Relaxed structures: Fm-3m ThO2(111) on P-3m1 La2O3(0001)

7 cells of ThO2(111) on 7 of La2O3(0001), with [3-2-1] along [5-4-10]; the film is strained by −0.7% and −0.7% in the plane and +0.9% along its normal. The learned potential PET-MAD placed the film on the substrate, for up to three pairs of terminations. DFT then relaxed up to 6 Å on each side of the interface, with the rest of the substrate held and the rest of the film rigid, and the same atoms of each slab alone.

The interface (42 La, 147 O and 42 Th atoms), relaxed in r2SCAN+rVV10:
231
Lattice="-1.9621 10.1951 0 -7.8482 -6.7967 0 0 0 50.4" pbc="T T F"
O -7.849 -4.535 7.083
O -5.888 -1.136 7.083
O -1.963 -1.136 7.083
O -7.849 2.262 7.083
O -3.925 2.262 7.083
O -5.887 5.66 7.083
O -1.963 5.66 7.083
La -7.851 -2.271 7.712
La -3.927 -2.271 7.712
La -5.889 1.127 7.712
La -1.965 1.127 7.712
La -7.851 4.525 7.712
La -3.927 4.525 7.712
La -1.965 7.924 7.712
O -7.846 -6.79 9.246
O -5.883 -3.392 9.246
O -7.846 0.007 9.246
O -3.921 0.007 9.246
O -5.883 3.405 9.246
O -1.959 3.405 9.246
O -3.921 6.803 9.246
La -7.851 -4.533 10.741
La -5.889 -1.135 10.741
La -1.965 -1.135 10.741
La -7.851 2.263 10.741
La -3.927 2.263 10.741
La -5.889 5.662 10.741
La -1.965 5.662 10.741
O -7.846 -2.265 11.414
O -3.922 -2.265 11.414
O -5.884 1.134 11.414
O -1.96 1.134 11.414
O -7.846 4.532 11.414
O -3.922 4.532 11.414
O -1.96 7.93 11.414
O -7.848 -4.531 13.18
O -5.886 -1.133 13.18
O -1.962 -1.133 13.18
O -7.848 2.266 13.18
O -3.924 2.266 13.18
O -5.886 5.664 13.18
O -1.962 5.664 13.18
La -7.848 -2.266 13.838
La -3.924 -2.266 13.838
La -5.886 1.133 13.838
La -1.962 1.133 13.838
La -7.848 4.531 13.838
La -3.924 4.531 13.838
La -1.962 7.929 13.838
O -5.886 -3.398 15.328
O -7.848 0 15.328
O -3.924 0 15.328
O 0 0 15.328
O -5.886 3.398 15.328
O -1.962 3.398 15.328
O -3.924 6.797 15.328
La -7.848 -4.531 16.819
La -5.886 -1.133 16.819
La -1.962 -1.133 16.819
La -7.848 2.266 16.819
La -3.924 2.266 16.819
La -5.886 5.664 16.819
La -1.962 5.664 16.819
O -7.848 -2.266 17.477
O -3.924 -2.266 17.477
O -5.886 1.133 17.477
O -1.962 1.133 17.477
O -7.848 4.531 17.477
O -3.924 4.531 17.477
O -1.962 7.929 17.477
O -1.935 -1.106 19.25
O -2.007 5.582 19.212
O -5.803 5.655 19.212
O -3.995 2.149 19.308
O -7.866 2.336 19.274
O -7.856 -4.48 19.414
O -5.894 -1.135 19.365
La -3.875 -2.259 19.892
La -1.982 1.117 19.931
La -3.912 4.411 19.922
La -7.774 4.604 19.936
La -1.956 7.892 19.883
La -7.886 -2.163 19.994
La -6.059 1.122 20.062
O -8.193 0.033 21.102
O -5.956 3.567 21.346
O -5.153 -3.407 21.555
O -2.377 3.026 21.626
O -7.807 -6.662 21.683
O -3.657 -0.404 21.68
O -3.593 6.621 21.7
O -7.709 -2.322 22.648
O -6.12 0.761 22.763
La -8.221 -4.568 22.984
La -5.514 -1.652 23.044
La -1.722 -1.262 23.05
La -4.114 1.789 22.998
La -5.448 5.51 22.962
La -7.627 2.759 23.141
La -1.514 6.033 23.088
O -6.107 -5.019 23.879
O -3.414 -2.605 23.926
O -2.171 0.842 23.943
O -9.36 1.428 23.886
O -5.437 3.416 24.133
O -3.392 5.427 24.836
O -0.84 2.665 25.404
O -8.244 -0.576 25.472
O -4.655 0.942 25.489
O -5.379 -2.707 25.583
O -1.585 -1.363 25.6
O -7.764 3.193 25.617
Th -6.524 -4.67 26.214
Th -2.376 0.737 26.287
Th -9.194 1.596 26.325
Th -5.556 2.989 26.348
Th -4.932 7.122 26.25
Th -1.807 4.596 26.413
Th -6.078 -0.775 26.519
O -6.183 5.213 26.938
O -0.172 0.42 27.116
O -3.268 2.863 27.069
O -3.787 -1.075 27.191
O -6.911 1.266 27.245
O -2.725 6.662 27.223
O -7.471 -2.536 27.291
O -6.528 -4.679 28.731
O -6.031 -0.772 28.838
O -2.409 0.734 28.759
O -9.156 1.672 28.779
O -5.504 3.116 28.785
O -1.873 4.563 28.806
O -4.96 7.005 28.765
Th -7.445 -2.574 29.618
Th -3.784 -1.088 29.605
Th -0.151 0.379 29.553
Th -6.913 1.345 29.636
Th -3.257 2.792 29.6
Th -6.318 5.23 29.58
Th -2.705 6.683 29.602
O -5.203 -2.883 30.428
O -8.301 -0.445 30.418
O -4.646 1.023 30.425
O -0.993 2.46 30.408
O -7.735 3.444 30.421
O -4.1 4.896 30.42
O -3.53 8.795 30.409
O -7.455 -2.55 32.03
O -3.811 -1.094 32.03
O -0.167 0.363 32.03
O -6.894 1.334 32.03
O -3.251 2.79 32.03
O -6.334 5.218 32.03
O -2.69 6.674 32.03
Th -5.212 -2.873 32.85
Th -8.295 -0.446 32.85
Th -4.652 1.011 32.85
Th -1.008 2.467 32.85
Th -7.735 3.438 32.85
Th -4.091 4.895 32.85
Th -3.53 8.778 32.85
O -6.614 -4.653 33.669
O -6.053 -0.769 33.669
O -2.41 0.687 33.669
O -9.137 1.658 33.669
O -5.493 3.115 33.669
O -1.849 4.571 33.669
O -4.932 6.999 33.669
O -5.213 -2.874 35.286
O -8.296 -0.446 35.286
O -4.652 1.01 35.286
O -1.008 2.467 35.286
O -7.735 3.438 35.286
O -4.091 4.894 35.286
O -3.531 8.778 35.286
Th -6.614 -4.653 36.106
Th -6.053 -0.769 36.106
Th -2.409 0.687 36.106
Th -9.136 1.658 36.106
Th -5.492 3.115 36.106
Th -1.849 4.571 36.106
Th -4.932 6.998 36.106
O -7.455 -2.549 36.925
O -3.811 -1.093 36.925
O -0.167 0.364 36.925
O -6.894 1.335 36.925
O -3.25 2.791 36.925
O -6.334 5.219 36.925
O -2.69 6.675 36.925
O -6.614 -4.654 38.541
O -6.054 -0.77 38.541
O -2.41 0.686 38.541
O -9.137 1.658 38.541
O -5.493 3.114 38.541
O -1.849 4.57 38.541
O -4.932 6.998 38.541
Th -7.456 -2.55 39.371
Th -3.812 -1.093 39.371
Th -0.168 0.363 39.371
Th -6.895 1.334 39.371
Th -3.251 2.79 39.371
Th -6.334 5.218 39.371
Th -2.691 6.674 39.371
O -5.212 -2.874 40.2
O -8.296 -0.447 40.2
O -4.652 1.01 40.2
O -1.008 2.466 40.2
O -7.735 3.437 40.2
O -4.091 4.894 40.2
O -3.531 8.777 40.2
O -7.455 -2.549 41.712
O -3.812 -1.093 41.712
O -0.168 0.364 41.712
O -6.895 1.335 41.712
O -3.251 2.791 41.712
O -6.334 5.219 41.712
O -2.691 6.675 41.712
Th -5.214 -2.875 42.565
Th -8.297 -0.448 42.565
Th -4.654 1.009 42.565
Th -1.01 2.465 42.565
Th -7.737 3.436 42.565
Th -4.093 4.893 42.565
Th -3.532 8.777 42.565
O -6.617 -4.653 43.318
O -6.056 -0.769 43.318
O -2.413 0.687 43.318
O -9.14 1.658 43.318
O -5.496 3.115 43.318
O -1.852 4.571 43.318
O -4.935 6.999 43.318

The strained slab of Fm-3m ThO2(111) alone (84 O and 42 Th atoms), relaxed in r2SCAN+rVV10:
126
Lattice="-1.9621 10.1951 0 -7.8482 -6.7967 0 0 0 30.72" pbc="T T F"
O -5.468 -3.089 6.487
O -8.552 -0.661 6.487
O -4.908 0.795 6.487
O -1.264 2.251 6.487
O -7.991 3.222 6.487
O -4.347 4.679 6.487
O -3.787 8.563 6.487
Th -6.87 -4.869 7.26
Th -6.309 -0.985 7.26
Th -2.665 0.471 7.26
Th -9.392 1.442 7.26
Th -5.748 2.899 7.26
Th -2.105 4.355 7.26
Th -5.188 6.782 7.26
O -7.711 -2.765 8.092
O -4.067 -1.309 8.092
O -0.423 0.147 8.092
O -7.15 1.119 8.092
O -3.506 2.575 8.092
O -6.59 5.002 8.092
O -2.946 6.459 8.092
O -6.87 -4.87 9.645
O -6.309 -0.986 9.645
O -2.666 0.47 9.645
O -9.393 1.441 9.645
O -5.749 2.898 9.645
O -2.105 4.354 9.645
O -5.188 6.782 9.645
Th -7.711 -2.766 10.478
Th -4.067 -1.31 10.478
Th -0.423 0.147 10.478
Th -7.15 1.118 10.478
Th -3.506 2.574 10.478
Th -6.59 5.002 10.478
Th -2.946 6.458 10.478
O -5.468 -3.09 11.298
O -8.552 -0.663 11.298
O -4.908 0.794 11.298
O -1.264 2.25 11.298
O -7.991 3.221 11.298
O -4.347 4.678 11.298
O -3.787 8.562 11.298
O -7.711 -2.768 12.914
O -4.067 -1.311 12.914
O -0.423 0.145 12.914
O -7.151 1.116 12.914
O -3.507 2.573 12.914
O -6.59 5 12.914
O -2.946 6.457 12.914
Th -5.468 -3.091 13.734
Th -8.551 -0.663 13.734
Th -4.907 0.793 13.734
Th -1.264 2.25 13.734
Th -7.991 3.221 13.734
Th -4.347 4.677 13.734
Th -3.786 8.561 13.734
O -6.87 -4.871 14.553
O -6.309 -0.987 14.553
O -2.666 0.47 14.553
O -9.393 1.441 14.553
O -5.749 2.897 14.553
O -2.105 4.354 14.553
O -5.188 6.781 14.553
O -5.469 -3.091 16.169
O -8.552 -0.664 16.169
O -4.908 0.793 16.169
O -1.264 2.249 16.169
O -7.991 3.22 16.169
O -4.348 4.676 16.169
O -3.787 8.56 16.169
Th -6.87 -4.871 16.989
Th -6.309 -0.987 16.989
Th -2.665 0.47 16.989
Th -9.392 1.44 16.989
Th -5.748 2.897 16.989
Th -2.105 4.353 16.989
Th -5.188 6.781 16.989
O -7.711 -2.767 17.808
O -4.067 -1.31 17.808
O -0.423 0.146 17.808
O -7.15 1.117 17.808
O -3.506 2.574 17.808
O -6.59 5.001 17.808
O -2.946 6.457 17.808
O -6.87 -4.871 19.425
O -6.31 -0.987 19.425
O -2.666 0.469 19.425
O -9.393 1.44 19.425
O -5.749 2.896 19.425
O -2.105 4.353 19.425
O -5.188 6.78 19.425
Th -7.712 -2.767 20.255
Th -4.068 -1.311 20.255
Th -0.424 0.145 20.255
Th -7.151 1.116 20.255
Th -3.507 2.573 20.255
Th -6.59 5 20.255
Th -2.947 6.457 20.255
O -5.468 -3.092 21.084
O -8.552 -0.664 21.084
O -4.908 0.792 21.084
O -1.264 2.249 21.084
O -7.991 3.22 21.084
O -4.347 4.676 21.084
O -3.787 8.56 21.084
O -7.711 -2.767 22.596
O -4.068 -1.31 22.596
O -0.424 0.146 22.596
O -7.151 1.117 22.596
O -3.507 2.574 22.596
O -6.59 5.001 22.596
O -2.946 6.457 22.596
Th -5.47 -3.093 23.448
Th -8.553 -0.665 23.448
Th -4.91 0.791 23.448
Th -1.266 2.248 23.448
Th -7.993 3.219 23.448
Th -4.349 4.675 23.448
Th -3.788 8.559 23.448
O -6.873 -4.871 24.201
O -6.312 -0.987 24.201
O -2.669 0.47 24.201
O -9.396 1.441 24.201
O -5.752 2.897 24.201
O -2.108 4.354 24.201
O -5.191 6.781 24.201
